Relaxed structures from a DFT study of F on O's site in amorphous In-Zn oxide (In:Zn = 1:1)

They can include metastable forms and reference structures, such as a clean host or a free molecule. Learned potentials proposed many of the starting structures, and made any amorphous part.

A periodic cell (FIn36O89Zn36, charge +1), relaxed in r2SCAN:
162
Lattice="12.8171 0 0 0 12.8171 0 0 0 12.8171" pbc="T T T"
O 6.671 0.564 0.058
O 12.749 1.143 0.051
Zn 6.851 7.337 0.088
In 1.881 2.161 0.198
O 1.255 6.029 0.165
O 11.21 6.125 0.238
O 12.709 8.914 0.334
O 4.513 10.483 0.47
O 3.977 2.567 0.601
O 9.771 3.34 0.712
In 8.003 2.14 0.775
O 7.33 9.129 0.795
Zn 11.411 10.185 0.862
O 1.007 11.35 0.914
In 6.368 11.471 0.981
In 5.435 4.413 1.085
Zn 12.758 7.101 1.084
In 3.066 11.924 1.198
Zn 9.54 12.276 1.206
O 6.764 5.963 1.347
O 2.733 7.925 1.331
Zn 2.477 4.956 1.37
Zn 1.311 9.436 1.613
O 1.136 3.597 1.654
In 9.948 5.114 1.687
O 11.278 11.927 1.899
In 4.254 9.019 2
In 0.24 0.222 2.108
O 2.282 0.887 2.096
O 6.302 2.746 2.203
O 8.119 11.362 2.157
O 4.932 12.495 2.305
In 4.363 1.762 2.492
O 9.237 6.985 2.539
O 10.495 9.416 2.505
O 3.974 4.741 2.622
In 8.361 9.152 2.568
O 2.733 10.325 2.737
O 8.724 1.414 2.827
O 0.209 7.86 2.876
Zn 7.485 6.103 3.124
O 5.79 9.605 3.173
O 8.522 4.432 3.338
O 11.414 5.042 3.269
O 12.252 1.654 3.493
In 0.241 3.706 3.495
In 11.064 7.646 3.578
Zn 7.507 2.785 3.725
Zn 8.162 12.592 3.711
In 11.261 10.959 3.778
Zn 10.354 1.558 3.916
Zn 5.18 11.387 3.925
O 0.363 11.804 4.042
Zn 1.654 7.495 4.066
O 4.035 2.071 4.443
O 1.776 5.54 4.538
In 4.024 5.572 4.457
O 6.165 6.465 4.512
Zn 2.015 10.815 4.49
Zn 5.635 8.332 4.648
O 8.219 8.901 4.603
O 9.985 12.415 4.598
O 3.612 7.67 4.71
In 9.896 4.887 4.876
O 6.793 12.017 4.886
Zn 0.164 0.686 5.145
O 11.19 9.496 5.248
Zn 3.47 0.521 5.316
O 3.782 11.44 5.289
O 10.187 2.866 5.425
O 10.505 6.782 5.358
O 1.352 9.137 5.404
O 6.952 2.108 5.514
O 0.357 3.287 5.55
Zn 7.426 10.351 5.656
Zn 5.133 2.754 5.855
O 1.766 0.566 6.094
O 4.832 4.637 6.205
O 5.814 9.4 6.217
O 8.298 4.811 6.316
In 9.493 8.414 6.279
Zn 6.925 0.297 6.544
In 1.203 4.95 6.489
In 6.704 6.031 6.529
In 2.849 8.337 6.653
In 10.207 12.081 6.678
O 11.817 0.59 6.79
In 8.46 2.829 6.823
In 12.578 9.448 6.806
In 11.728 2.737 7.017
O 8.883 10.47 6.974
Zn 4.761 11.031 6.975
O 4.327 1.529 7.236
O 8.779 0.681 7.266
O 7.95 7.542 7.442
O 2.363 6.458 7.451
O 11.076 8.236 7.745
In 2.257 1.611 7.764
O 12.327 4.849 7.772
O 6.265 11.845 7.851
O 2.299 3.768 8.005
O 5.318 6.686 7.96
Zn 5.707 8.67 7.956
O 3.777 9.615 7.954
O 11.636 11.005 8.044
In 3.972 5.067 8.174
O 1.163 8.851 8.241
O 10.083 3.046 8.272
O 0.296 2.035 8.587
O 7.232 2.5 8.628
Zn 7.861 11.001 8.645
Zn 5.348 1.903 8.786
In 11.73 6.628 8.864
In 12.637 12.73 8.946
O 2.024 12.653 8.995
Zn 10.811 9.632 9.245
In 9.159 1.395 9.293
Zn 1.867 7.16 9.378
In 2.211 10.313 9.391
In 8.26 7.529 9.488
In 0.705 3.822 9.603
O 4.949 3.769 9.648
O 8.912 9.615 9.697
O 9.915 6.082 9.786
O 6.282 8.602 9.77
Zn 10.155 4.182 9.894
O 8.396 12.406 10.002
F 6.98 5.772 10.119
O 0.482 5.923 10.089
O 3.473 6.12 10.095
Zn 5.235 6.946 10.122
O 11.05 0.633 10.195
In 7.02 3.666 10.381
O 3.862 10.991 10.369
Zn 3.422 0.034 10.463
O 5.171 0.946 10.473
O 11.508 8.261 10.485
O 0.401 11.05 10.514
O 8.976 2.911 10.799
O 2.102 8.528 10.853
Zn 6.742 12.696 10.933
O 11.803 3.754 11.004
Zn 3.62 4.248 11.057
O 1.979 3.259 11.18
Zn 9.979 12.23 11.228
Zn 0.245 9.127 11.267
In 5.072 9.713 11.299
Zn 10.372 7.066 11.607
O 8.464 7.559 11.644
O 6.746 10.905 11.692
In 8.415 9.656 11.796
Zn 12.697 5.197 11.965
O 5.06 7.756 12.033
Zn 0.755 12.238 11.992
O 2.589 0.258 12.182
Zn 5.222 1.771 12.24
In 10.982 2.182 12.164
In 2.976 7.09 12.206
O 6.55 3.333 12.348
O 10.018 10.769 12.441
O 9.497 0.778 12.664
O 3.884 5.216 12.71

A periodic cell (FIn36O89Zn36, charge +1), relaxed in HSE06:
162
Lattice="12.8171 0 0 0 12.8171 0 0 0 12.8171" pbc="T T T"
O 6.687 0.575 0.056
O 12.748 1.156 0.065
Zn 6.862 7.342 0.09
In 1.882 2.159 0.211
O 1.266 6.03 0.172
O 11.209 6.12 0.234
O 12.697 8.921 0.337
O 4.527 10.511 0.46
O 3.974 2.561 0.614
O 9.757 3.357 0.708
In 8.004 2.155 0.775
O 7.352 9.128 0.795
Zn 11.386 10.179 0.863
O 1.019 11.359 0.907
In 6.372 11.495 0.967
In 5.433 4.42 1.093
Zn 12.76 7.103 1.081
In 3.067 11.937 1.194
Zn 9.554 12.282 1.202
O 6.75 5.969 1.347
O 2.745 7.965 1.296
Zn 2.484 4.951 1.382
Zn 1.325 9.447 1.574
O 1.155 3.584 1.684
In 9.961 5.114 1.698
O 11.287 11.921 1.906
In 4.254 9.053 1.972
In 0.245 0.209 2.108
O 2.278 0.878 2.091
O 8.111 11.371 2.136
O 6.305 2.752 2.191
O 4.936 12.499 2.291
In 4.377 1.753 2.485
O 9.253 6.983 2.527
O 10.482 9.432 2.513
O 3.991 4.788 2.633
In 8.36 9.168 2.565
O 2.738 10.337 2.718
O 8.725 1.416 2.826
O 0.179 7.824 2.887
Zn 7.482 6.106 3.12
O 5.77 9.588 3.173
O 8.521 4.443 3.34
O 11.399 4.976 3.273
O 12.25 1.628 3.494
In 0.214 3.662 3.494
In 11.041 7.673 3.581
Zn 7.51 2.789 3.721
Zn 8.176 12.583 3.701
In 11.263 10.959 3.782
Zn 10.35 1.557 3.93
Zn 5.194 11.389 3.917
O 0.363 11.79 4.041
Zn 1.617 7.483 4.098
O 4.072 2.051 4.426
In 4.019 5.586 4.475
O 6.17 6.477 4.529
Zn 2.027 10.8 4.479
O 1.797 5.555 4.59
O 8.258 8.921 4.589
O 9.995 12.406 4.605
O 3.602 7.67 4.748
Zn 5.58 8.334 4.657
In 9.888 4.882 4.872
O 6.81 12.006 4.879
Zn 0.161 0.657 5.151
O 11.201 9.489 5.24
Zn 3.467 0.533 5.331
O 10.482 6.779 5.331
O 3.789 11.452 5.276
O 10.182 2.871 5.433
O 1.342 9.136 5.41
O 6.96 2.119 5.522
O 0.338 3.307 5.547
Zn 7.434 10.337 5.663
Zn 5.13 2.758 5.856
O 1.766 0.604 6.096
O 4.817 4.643 6.204
O 5.833 9.382 6.229
O 8.29 4.803 6.308
In 9.501 8.41 6.272
Zn 6.944 0.294 6.53
In 1.204 4.94 6.506
In 6.72 6.039 6.526
In 2.81 8.325 6.667
In 10.208 12.089 6.682
O 11.813 0.592 6.794
In 8.459 2.833 6.831
In 12.57 9.45 6.804
In 11.726 2.738 7.014
O 8.906 10.471 6.971
Zn 4.769 11.009 6.955
O 4.309 1.553 7.249
O 8.79 0.685 7.271
O 7.985 7.523 7.443
O 2.364 6.453 7.473
O 11.09 8.219 7.727
In 2.25 1.619 7.771
O 12.325 4.856 7.767
O 6.272 11.838 7.827
O 3.766 9.601 7.938
O 2.296 3.772 8.021
O 5.349 6.652 7.974
Zn 5.655 8.644 7.963
O 11.646 11.004 8.029
In 3.977 5.063 8.175
O 1.159 8.862 8.229
O 10.085 3.044 8.265
O 0.291 2.044 8.58
O 7.233 2.505 8.632
Zn 7.873 11.017 8.634
Zn 5.345 1.91 8.796
In 11.716 6.616 8.86
In 12.636 12.731 8.933
O 2.007 12.665 8.993
Zn 10.806 9.614 9.224
In 9.168 1.405 9.29
Zn 1.864 7.132 9.389
In 2.2 10.289 9.399
In 8.254 7.542 9.483
In 0.698 3.808 9.613
O 4.951 3.774 9.654
O 8.911 9.618 9.698
O 9.911 6.081 9.779
O 6.275 8.597 9.769
Zn 10.159 4.176 9.896
O 8.39 12.428 9.997
F 6.995 5.763 10.145
O 0.463 5.902 10.08
O 3.483 6.113 10.1
Zn 5.248 6.931 10.139
O 11.052 0.618 10.167
In 7.017 3.662 10.382
O 3.843 10.96 10.37
Zn 3.418 0.009 10.463
O 5.159 0.94 10.479
O 11.509 8.25 10.469
O 0.418 11.044 10.512
O 8.964 2.914 10.784
O 2.09 8.501 10.848
Zn 6.741 12.703 10.934
O 11.801 3.741 11.016
Zn 3.606 4.252 11.059
O 1.961 3.267 11.199
Zn 9.965 12.254 11.227
Zn 0.236 9.12 11.266
In 5.084 9.716 11.297
Zn 10.366 7.056 11.595
O 8.464 7.578 11.628
O 6.748 10.904 11.693
In 8.415 9.663 11.793
Zn 12.701 5.206 11.963
O 5.056 7.772 12.033
Zn 0.769 12.243 11.989
O 2.595 0.266 12.186
Zn 5.23 1.779 12.245
In 10.989 2.199 12.194
In 2.982 7.085 12.209
O 6.548 3.337 12.346
O 10.005 10.78 12.433
O 9.512 0.799 12.671
O 3.89 5.216 12.715

A periodic cell (FIn36O89Zn36, charge -1), relaxed in r2SCAN:
162
Lattice="12.8171 0 0 0 12.8171 0 0 0 12.8171" pbc="T T T"
O 12.736 1.138 0.036
Zn 6.811 7.264 0.031
In 1.881 2.17 0.15
O 1.201 6.043 0.225
O 11.192 6.143 0.23
O 12.727 8.952 0.374
O 3.996 2.573 0.537
O 4.478 10.672 0.466
In 8.019 2.147 0.707
O 9.805 3.317 0.746
O 7.382 9.022 0.704
Zn 11.3 10.122 0.817
O 1.021 11.379 0.934
In 6.347 11.581 0.944
In 5.479 4.427 0.985
Zn 12.688 7.131 1.116
Zn 9.502 12.18 1.154
In 3.054 12.005 1.258
Zn 2.483 4.901 1.399
O 6.679 6.016 1.442
O 1.107 3.587 1.61
In 9.975 5.105 1.699
O 2.658 7.759 1.693
Zn 1.276 9.494 1.703
In 4.322 8.975 1.754
O 11.256 11.894 1.86
In 0.203 0.237 2.073
O 2.256 0.963 2.101
O 6.341 2.768 2.138
O 8.062 11.329 2.138
O 4.944 12.592 2.331
In 4.36 1.885 2.478
In 8.296 9.111 2.529
O 10.435 9.413 2.497
O 4.019 4.545 2.623
O 9.256 6.954 2.561
O 2.792 10.321 2.701
O 8.714 1.397 2.82
O 0.158 7.867 2.914
O 5.761 9.543 3.118
Zn 7.504 6.091 3.153
O 11.425 5.004 3.288
O 8.53 4.416 3.352
O 12.241 1.648 3.484
In 0.264 3.692 3.477
Zn 1.883 7.34 3.617
In 11.032 7.696 3.648
Zn 7.506 2.764 3.693
Zn 8.163 12.571 3.686
In 11.26 10.946 3.75
Zn 5.176 11.348 3.848
Zn 10.342 1.555 3.899
O 0.369 11.797 3.993
O 1.82 5.437 4.41
In 4.079 5.484 4.42
O 4.07 2.065 4.457
O 6.16 6.443 4.529
Zn 2.046 10.801 4.465
Zn 5.557 8.318 4.618
O 8.199 8.853 4.588
O 9.99 12.405 4.578
O 3.607 7.583 4.699
In 9.907 4.868 4.879
O 6.786 11.986 4.85
Zn 0.178 0.655 5.12
O 11.176 9.466 5.216
Zn 3.517 0.483 5.277
O 3.829 11.416 5.259
O 10.189 2.847 5.427
O 10.447 6.772 5.391
O 6.971 2.102 5.506
O 0.37 3.282 5.531
O 1.359 9.268 5.483
Zn 7.381 10.313 5.61
Zn 5.149 2.717 5.894
O 1.804 0.591 6.037
O 4.86 4.615 6.21
O 8.324 4.809 6.343
In 9.446 8.409 6.329
O 5.817 9.29 6.275
In 1.239 4.954 6.423
Zn 6.919 0.273 6.508
In 6.696 5.987 6.524
In 2.839 8.305 6.586
In 10.203 12.08 6.663
O 11.831 0.583 6.759
In 8.464 2.816 6.843
In 12.572 9.453 6.805
O 8.865 10.469 6.901
In 11.755 2.735 6.998
Zn 4.751 10.929 6.997
O 8.766 0.663 7.267
O 4.359 1.541 7.29
O 2.406 6.43 7.399
O 7.917 7.523 7.566
In 2.274 1.597 7.737
O 12.39 4.887 7.738
O 11.059 8.246 7.727
O 6.264 11.802 7.791
O 3.585 9.68 7.883
O 2.315 3.756 7.959
O 5.368 6.648 8.013
Zn 6.136 8.588 8.015
O 11.631 10.998 8.014
In 3.969 5.059 8.17
O 10.122 3.013 8.259
O 1.043 8.709 8.338
O 0.303 2.046 8.569
Zn 7.856 11.039 8.612
O 7.279 2.545 8.68
Zn 5.397 2.014 8.834
In 11.881 6.708 8.833
In 12.606 12.735 8.933
O 1.969 12.657 8.958
Zn 10.725 9.602 9.23
In 9.119 1.416 9.322
In 2.146 10.308 9.341
Zn 1.897 7.198 9.427
In 8.173 6.584 9.51
In 0.762 3.831 9.585
O 4.979 3.846 9.645
O 8.883 9.762 9.641
O 10.202 5.98 9.819
Zn 10.309 4.09 9.9
O 6.077 8.623 9.93
O 8.317 12.459 9.995
O 0.538 5.912 10.117
O 3.431 6.156 10.125
Zn 5.149 6.972 10.055
O 11.015 0.559 10.182
In 7.168 4.029 10.319
O 3.781 11.019 10.323
Zn 3.356 0.055 10.442
O 5.1 0.942 10.431
O 11.539 8.305 10.48
O 0.393 11.056 10.511
O 9.117 2.877 10.855
Zn 6.653 12.676 10.887
O 11.924 3.689 11.038
O 2.114 8.557 10.953
O 2.061 3.237 11.125
Zn 3.67 4.294 11.068
Zn 9.888 12.152 11.19
Zn 0.247 9.166 11.291
In 4.941 9.769 11.345
F 6.126 5.934 11.42
O 8.473 7.439 11.488
Zn 10.403 7.109 11.563
In 8.295 9.54 11.616
O 6.687 10.905 11.698
Zn 12.685 5.205 11.971
Zn 0.753 12.228 11.995
Zn 5.258 1.855 12.132
In 10.954 2.141 12.133
O 2.555 0.273 12.175
O 6.616 3.343 12.245
In 2.895 7.105 12.328
O 9.897 10.686 12.414
O 4.799 8.064 12.589
O 9.487 0.726 12.666
O 6.66 0.612 12.816
O 3.81 5.23 12.761

A periodic cell (FIn36O89Zn36, charge -1), relaxed in HSE06:
162
Lattice="12.8171 0 0 0 12.8171 0 0 0 12.8171" pbc="T T T"
O 6.652 0.625 0.018
O 12.723 1.148 0.049
Zn 6.823 7.257 0.033
In 1.872 2.165 0.165
O 1.212 6.036 0.228
O 11.187 6.13 0.222
O 12.708 8.948 0.372
O 4.478 10.69 0.471
O 3.983 2.575 0.56
In 8.012 2.155 0.707
O 9.782 3.331 0.745
O 7.433 8.987 0.699
Zn 11.287 10.122 0.826
O 1.012 11.378 0.927
In 6.334 11.603 0.948
In 5.479 4.432 0.996
Zn 12.689 7.122 1.108
Zn 9.509 12.172 1.131
In 3.039 12.005 1.252
Zn 2.498 4.896 1.413
O 6.72 5.984 1.423
O 1.132 3.575 1.644
In 9.978 5.104 1.708
O 2.639 7.794 1.691
Zn 1.278 9.489 1.677
In 4.301 9.001 1.754
O 11.253 11.893 1.876
In 0.198 0.224 2.07
O 2.244 0.944 2.097
O 6.341 2.77 2.13
O 8.048 11.33 2.114
O 4.934 12.589 2.326
In 4.38 1.861 2.468
In 8.303 9.124 2.527
O 10.426 9.426 2.51
O 4.045 4.615 2.633
O 9.277 6.949 2.559
O 2.782 10.336 2.689
O 8.713 1.397 2.825
O 0.128 7.831 2.918
Zn 7.504 6.091 3.15
O 5.741 9.534 3.112
O 11.409 4.946 3.289
O 8.53 4.423 3.365
O 12.239 1.626 3.483
In 0.238 3.655 3.476
Zn 1.86 7.351 3.645
Zn 7.511 2.766 3.689
In 11.015 7.714 3.652
Zn 8.179 12.555 3.67
In 11.259 10.945 3.758
Zn 5.181 11.347 3.848
Zn 10.338 1.55 3.912
O 0.363 11.783 3.998
O 4.103 2.051 4.433
In 4.073 5.514 4.438
O 1.844 5.465 4.451
O 6.172 6.455 4.545
Zn 2.049 10.783 4.464
Zn 5.549 8.325 4.628
O 8.214 8.872 4.578
O 9.997 12.393 4.59
O 3.609 7.603 4.72
O 6.8 11.978 4.837
In 9.903 4.864 4.88
Zn 0.173 0.629 5.124
O 11.182 9.458 5.21
O 3.825 11.432 5.247
Zn 3.5 0.498 5.275
O 10.187 2.853 5.434
O 10.421 6.771 5.369
O 6.977 2.115 5.516
O 0.36 3.305 5.523
O 1.349 9.245 5.479
Zn 7.388 10.315 5.628
Zn 5.143 2.722 5.889
O 1.8 0.641 6.035
O 4.854 4.624 6.205
O 8.325 4.8 6.348
In 9.449 8.407 6.322
O 5.831 9.285 6.29
In 1.247 4.954 6.431
Zn 6.934 0.278 6.487
In 6.704 5.972 6.52
In 2.815 8.299 6.599
In 10.211 12.081 6.667
O 11.826 0.591 6.761
In 8.47 2.814 6.848
In 12.57 9.437 6.797
O 8.886 10.464 6.905
In 11.761 2.742 6.988
Zn 4.75 10.918 6.986
O 8.779 0.657 7.272
O 4.344 1.571 7.299
O 2.426 6.424 7.403
O 7.945 7.504 7.58
In 2.27 1.61 7.742
O 12.392 4.906 7.712
O 11.064 8.232 7.712
O 6.27 11.803 7.758
O 3.535 9.711 7.854
O 2.313 3.763 7.971
O 5.406 6.614 8.022
Zn 6.173 8.554 8.016
O 11.661 10.995 7.979
O 10.131 3.007 8.245
In 3.978 5.055 8.171
O 1.038 8.692 8.329
O 0.298 2.062 8.558
Zn 7.875 11.101 8.609
O 7.284 2.543 8.679
Zn 5.395 2.01 8.849
In 11.881 6.696 8.82
In 12.605 12.739 8.908
O 1.951 12.681 8.957
Zn 10.739 9.589 9.213
In 9.133 1.429 9.317
In 2.131 10.284 9.345
Zn 1.894 7.173 9.437
In 8.194 6.514 9.495
In 0.769 3.814 9.597
O 4.979 3.846 9.647
O 8.936 9.894 9.685
O 10.217 5.96 9.802
Zn 10.335 4.071 9.896
O 6.04 8.649 9.925
O 8.282 12.52 10.004
O 11.009 0.526 10.14
O 0.526 5.883 10.1
O 3.443 6.148 10.115
Zn 5.16 6.97 10.053
In 7.166 4.01 10.314
Zn 3.341 0.035 10.447
O 5.078 0.939 10.445
O 3.739 10.991 10.353
O 11.549 8.283 10.458
O 0.407 11.043 10.503
O 9.127 2.877 10.846
Zn 6.639 12.687 10.919
O 2.103 8.521 10.959
O 2.053 3.243 11.149
O 11.932 3.666 11.05
Zn 3.658 4.309 11.069
Zn 9.858 12.149 11.164
Zn 0.242 9.152 11.29
F 6.136 5.956 11.422
O 8.483 7.464 11.419
In 4.945 9.777 11.356
Zn 10.402 7.095 11.544
In 8.301 9.547 11.616
O 6.687 10.903 11.722
Zn 12.69 5.206 11.966
Zn 0.751 12.23 11.989
Zn 5.249 1.868 12.141
O 2.544 0.281 12.183
In 10.94 2.154 12.156
O 6.611 3.345 12.241
In 2.9 7.106 12.349
O 9.891 10.699 12.421
O 4.785 8.087 12.608
O 9.483 0.742 12.663
O 3.821 5.238 12.767
